Relaxed structures from a DFT study of these cases:
- the reaction O-H* + Mo(NtBu)2(NMe2)2 → O-Mo(NtBu)(NHtBu)(NMe2)2* (Mo(NtBu)2(NMe2)2 = bis(tert-butylimido)bis(dimethylamido)molybdenum) on amorphous Al2O3 with 7.2 OH per nm²
- the reaction O-H* + Mo(NtBu)2(NMe2)2 → O-Mo(NtBu)2(NMe2)* + HNMe2 (Mo(NtBu)2(NMe2)2 = bis(tert-butylimido)bis(dimethylamido)molybdenum) on amorphous Al2O3 with 7.2 OH per nm²
- bis(tert-butylimido)bis(dimethylamido)molybdenum adsorbed on amorphous Al2O3 with 7.2 OH per nm²

They can include metastable forms and reference structures, such as a clean host or a free molecule. Learned potentials proposed many of the starting structures, and made any amorphous part.

A slab (Al72H28O122), relaxed in r2SCAN+rVV10 with the first 104 atoms held:
222
Lattice="14.9465 0 0 -0.4733 14.8365 0 0 0 35" pbc="T T F"
H 10.179 3.767 6
H 2.469 11.185 6
H 1.038 0.044 6.198
H 8.275 7.462 6.198
H 3.041 3.541 6.731
H 10.277 10.959 6.731
O 0.355 0.411 6.761
O 10.582 3.503 6.828
O 7.592 7.829 6.761
O 2.872 10.921 6.828
H 12.92 3.476 7.071
H 5.21 10.894 7.071
O 3.419 3.941 7.52
O 10.655 11.36 7.52
H 5.532 0.909 7.611
H 12.769 8.327 7.611
O 12.959 4.206 7.703
H 6.51 6.627 7.696
O 5.249 11.624 7.703
H 13.746 14.045 7.696
O 0.908 3.279 7.923
O 9.609 5.759 7.856
O 8.144 10.697 7.923
O 1.899 13.177 7.856
O 2.869 1.349 8.008
O 5.553 1.782 8.013
O 10.106 8.767 8.008
O 12.79 9.2 8.013
O 9.796 0.95 8.106
Al 0.861 1.464 8.097
Al 9.611 2.621 8.104
O 7.967 3.343 8.13
Al 11.228 4.802 8.081
O 2.086 8.368 8.106
Al 8.097 8.882 8.097
Al 1.901 10.039 8.104
O 0.257 10.761 8.13
Al 3.518 12.22 8.081
O 6.422 5.827 8.281
O 13.659 13.245 8.281
Al 8.092 5.105 8.485
Al 0.382 12.523 8.485
Al 4.02 2.601 8.626
O 11.853 6.381 8.639
Al 11.257 10.019 8.626
O 4.143 13.8 8.639
O 14.058 1.818 8.656
O 6.348 9.236 8.656
Al 2.06 4.405 8.78
Al 10.14 7.227 8.85
Al 9.296 11.824 8.78
Al 2.43 14.646 8.85
Al 14.329 3.702 8.858
Al 6.62 11.12 8.858
O 3.364 5.818 9.201
O 10.6 13.236 9.201
Al 6.812 2.434 9.336
O 10.482 3.667 9.326
Al 14.048 9.853 9.336
O 2.772 11.086 9.326
Al 10.332 0.011 9.432
O 1.192 0.202 9.424
Al 2.622 7.429 9.432
O 8.428 7.62 9.424
O 5.396 3.583 9.509
O 0.506 5.039 9.528
Al 5.085 5.312 9.5
O 12.633 11.001 9.509
O 7.743 12.458 9.528
Al 12.322 12.73 9.5
O 2.82 3.28 9.972
O 10.057 10.698 9.972
Al 12.64 7.015 10.114
Al 4.93 14.433 10.114
O 6.635 0.832 10.174
Al 13.199 1.684 10.16
O 8.344 5.219 10.245
O 13.872 8.251 10.174
Al 5.489 9.102 10.16
O 0.634 12.638 10.245
O 11.574 0.961 10.329
O 3.864 8.38 10.329
O 13.266 3.426 10.36
O 5.556 10.844 10.36
O 3.74 0.205 10.503
O 10.977 7.623 10.503
O 8.234 2.634 10.619
O 0.524 10.052 10.619
Al 7.493 6.852 10.739
O 1.411 7.275 10.674
Al -0.216 14.27 10.739
O 8.648 14.694 10.674
Al 9.451 3.925 10.782
Al 1.741 11.344 10.782
O 5.783 6.028 10.955
O 13.02 13.446 10.955
O 13.334 5.786 11.122
O 5.624 13.205 11.122
Al 0.322 5.853 11.183
Al 7.559 13.271 11.183
O 14.385 0.993 11.252
O 6.675 8.411 11.252
Al 7.978 1.094 11.604
Al 0.268 8.512 11.604
Al 2.662 3.554 11.642
Al 9.898 10.971 11.642
Al 12.511 4.328 11.701
Al 4.802 11.746 11.701
O 10.707 4.465 11.953
O 2.997 11.883 11.953
Al 2.941 0.411 12.088
Al 11.051 0.921 12.083
Al 10.177 7.829 12.088
Al 3.341 8.34 12.083
O 1.125 4.376 12.192
O 8.62 6.932 12.21
O 8.362 11.795 12.191
O 0.911 14.351 12.21
O 4.004 4.339 12.501
O 11.24 11.758 12.502
O 9.551 1.702 12.569
O 2.82 2.1 12.576
O 0.146 6.92 12.621
O 1.842 9.12 12.569
O 10.054 9.517 12.576
O 7.383 14.338 12.621
O 12.363 2.047 12.662
Al 5.187 5.751 12.689
O 4.654 9.466 12.662
Al 12.423 13.169 12.689
O 6.639 1.695 12.771
O 13.876 9.114 12.771
Al 13.956 1.242 12.898
Al 6.246 8.66 12.898
O 3.727 6.923 13.064
O 10.963 14.341 13.064
O 11.381 7.191 13.179
O 3.671 14.609 13.179
O 6.647 4.77 13.323
O 13.884 12.189 13.322
O 12.703 4.535 13.512
O 6.234 7.069 13.533
O 4.993 11.953 13.512
O 13.47 14.488 13.533
Al 7.822 6.293 13.711
Al 0.112 13.711 13.711
Al 5.424 0.787 13.783
Al 6.65 3.112 13.832
Al 10.84 4.872 13.809
Al 12.661 8.206 13.783
Al 13.887 10.531 13.831
Al 3.131 12.29 13.809
Al 0.684 3.844 13.872
Al 7.921 11.262 13.871
O 14.488 2.512 13.962
Al 3.673 3.433 14.046
O 6.78 9.929 13.962
Al 10.911 10.853 14.048
Al 9.487 2.059 14.312
O 9.112 5.168 14.344
Al 0.342 6.88 14.326
Al 1.777 9.477 14.312
O 1.403 12.587 14.344
Al 7.579 14.298 14.325
O 5.064 2.454 14.498
Al 12.558 2.797 14.46
O 10.8 3.181 14.533
O 12.301 9.873 14.498
Al 4.849 10.216 14.46
O 3.09 10.599 14.533
H 8.692 4.257 14.659
H 0.982 11.675 14.659
O 8.081 2.934 14.798
O 2.057 3.125 14.787
O 0.11 5.205 14.806
O 0.372 10.353 14.797
O 9.294 10.544 14.787
O 7.347 12.623 14.805
O 1.334 0.05 14.921
O 9.5 0.336 14.88
O 3.967 5.084 14.907
Al 3.507 6.982 14.934
O 13.627 7.219 14.919
O 8.571 7.469 14.92
O 1.79 7.754 14.88
O 11.205 12.504 14.908
Al 10.743 14.401 14.934
O 5.917 14.637 14.919
Al 13.165 5.44 15.095
Al 5.456 12.857 15.095
O 12.311 1.102 15.173
O 4.602 8.521 15.173
O 11.39 5.758 15.343
O 3.681 13.175 15.343
Al 1.533 1.643 15.653
Al 8.768 9.062 15.652
O 13.114 3.795 15.943
H 4.015 5.031 15.879
Al 9.866 6.522 15.864
O 5.405 11.213 15.942
H 11.253 12.452 15.88
Al 2.156 13.939 15.863
H 12.647 0.983 16.07
H 4.95 8.396 16.064
H 13.917 3.408 16.349
H 6.208 10.825 16.349
O 3.036 0.884 16.365
O 10.271 8.304 16.366
O 3.598 6.671 16.691
O 10.832 14.091 16.691
O 0.336 2.189 16.787
O 7.57 9.607 16.785
H 3.609 1.169 17.076
H 10.842 8.59 17.078
O 9.172 5.875 17.292
H 3.05 7.171 17.293
O 1.461 13.291 17.291
H 10.272 14.582 17.29
H 9.3 4.961 17.537
H 1.593 12.377 17.536
H 0.183 1.672 17.58
H 7.425 9.096 17.583
